Relaxed crystal structures

SbAsO3 (P21/c), relaxed in r2SCAN+D4:
{"group": "P2_1/n", "cell": {"a": 5.39, "b": 13.931, "c": 4.572, "beta": 91.98}, "sites": [["Sb", "4e", 0.2531, 0.1009, 0.0755], ["As", "4e", 0.329, 0.3495, 0.0409], ["O", "4e", 0.4091, 0.2273, 0.0923], ["O", "4e", 0.6288, 0.3958, 0.1599], ["O", "4e", 0.9096, 0.1367, 0.1681]]}

LiAsO3 (C2/c), relaxed in r2SCAN+D4:
{"group": "C2/c", "cell": {"a": 10.072, "b": 9.244, "c": 5.204, "beta": 109.9}, "sites": [["Li", "4e", 0, 0.8975, 0.25], ["Li", "4e", 0, 0.2144, 0.25], ["As", "8f", 0.2922, 0.0961, 0.2624], ["O", "8f", 0.1192, 0.0837, 0.1412], ["O", "8f", 0.3718, 0.2498, 0.3744], ["O", "8f", 0.3626, 0.0362, 0.0157]]}

LiPO3 (Pbcm), relaxed in r2SCAN+D4:
{"group": "Pbcm", "cell": {"a": 6.326, "b": 7.01, "c": 4.962}, "sites": [["Li", "4c", 0.2237, 0.75, 0], ["P", "4d", 0.2022, 0.3689, 0.25], ["O", "4d", -0.0335, 0.3669, 0.25], ["O", "4d", 0.3138, 0.5559, 0.25], ["O", "4c", 0.2925, 0.25, 0]]}

HPO3 (Pbcm), relaxed in r2SCAN+D4:
{"group": "Pbcm", "cell": {"a": 6.432, "b": 6.48, "c": 4.907}, "sites": [["H", "4d", 0.2028, 0.7016, 0.25], ["P", "4d", 0.1873, 0.372, 0.25], ["O", "4d", -0.042, 0.3779, 0.25], ["O", "4d", 0.3012, 0.5792, 0.25], ["O", "4c", 0.2842, 0.25, 0]]}

HPO3 (P21), relaxed in r2SCAN+D4:
{"group": "P2_1", "cell": {"a": 4.46, "b": 4.418, "c": 5.982, "beta": 112.89}, "sites": [["H", "2a", 0.6176, 0.268, 0.3181], ["P", "2a", 0.0777, 0.2457, 0.1738], ["O", "2a", 0.4102, 0.3848, 0.3122], ["O", "2a", -0.109, 0.1137, 0.3057], ["O", "2a", 0.14, 0.0061, -0.0026]]}

HPO3 (C2221), relaxed in r2SCAN+D4:
{"group": "C222_1", "cell": {"a": 4.411, "b": 10.972, "c": 4.446}, "sites": [["H", "4b", 0, 0.6578, 0.25], ["P", "4b", 0, 0.0875, 0.25], ["O", "8c", 0.263, 0.1552, 0.3795], ["O", "4a", 0.1397, 0, 0]]}

AlBO3 (R-3c), relaxed in r2SCAN+D4:
{"group": "R-3c", "cell": {"a": 4.457, "c": 13.704}, "sites": [["Al", "6b", 0, 0, 0], ["B", "6a", 0, 0, 0.25], ["O", "18e", 0.3088, 0, 0.25]]}

BAsO3 (Pc), relaxed in r2SCAN:
{"group": "Pn", "cell": {"a": 5.742, "b": 5.564, "c": 4.56, "beta": 98.4}, "sites": [["As", "2a", -0.0177, 0.3103, 0], ["B", "2a", 0.1379, 0.0486, 0.5562], ["O", "2a", 0.0662, 0.2451, 0.3835], ["O", "2a", 0.143, 0.069, -0.143], ["O", "2a", -0.2949, 0.1636, -0.0594]]}

Li2S2O6 (R-3), relaxed in r2SCAN:
{"group": "R-3", "cell": {"a": 5.364, "c": 18.468}, "sites": [["Li", "6c", 0, 0, 0.0932], ["S", "6c", 0, 0, 0.4417], ["O", "18f", 0.0419, 0.2813, 0.5779]]}

AlAsO3 (R-3), relaxed in r2SCAN+D4:
{"group": "R-3", "cell": {"a": 4.747, "c": 19.031}, "sites": [["Al", "6c", 0, 0, 0.1668], ["As", "6c", 0, 0, 0.4017], ["O", "18f", 0.0004, 0.3375, 0.5545]]}

AlAsO3 (Pnma), relaxed in r2SCAN+D4:
{"group": "Pnma", "cell": {"a": 5.529, "b": 7.245, "c": 4.874}, "sites": [["Al", "4b", 0, 0, 0.5], ["As", "4c", -0.0016, 0.25, -0.0167], ["O", "4c", 0.0368, 0.25, 0.3606], ["O", "8d", 0.1923, 0.0598, -0.1544]]}

AlAsO3 (P-31c), relaxed in r2SCAN+D4:
{"group": "P-31c", "cell": {"a": 4.747, "c": 12.689}, "sites": [["Al", "2a", 0, 0, 0.25], ["Al", "2c", "1/3", "2/3", 0.25], ["As", "4f", "2/3", "1/3", 0.3974], ["O", "12i", 0.0039, 0.3331, 0.3318]]}
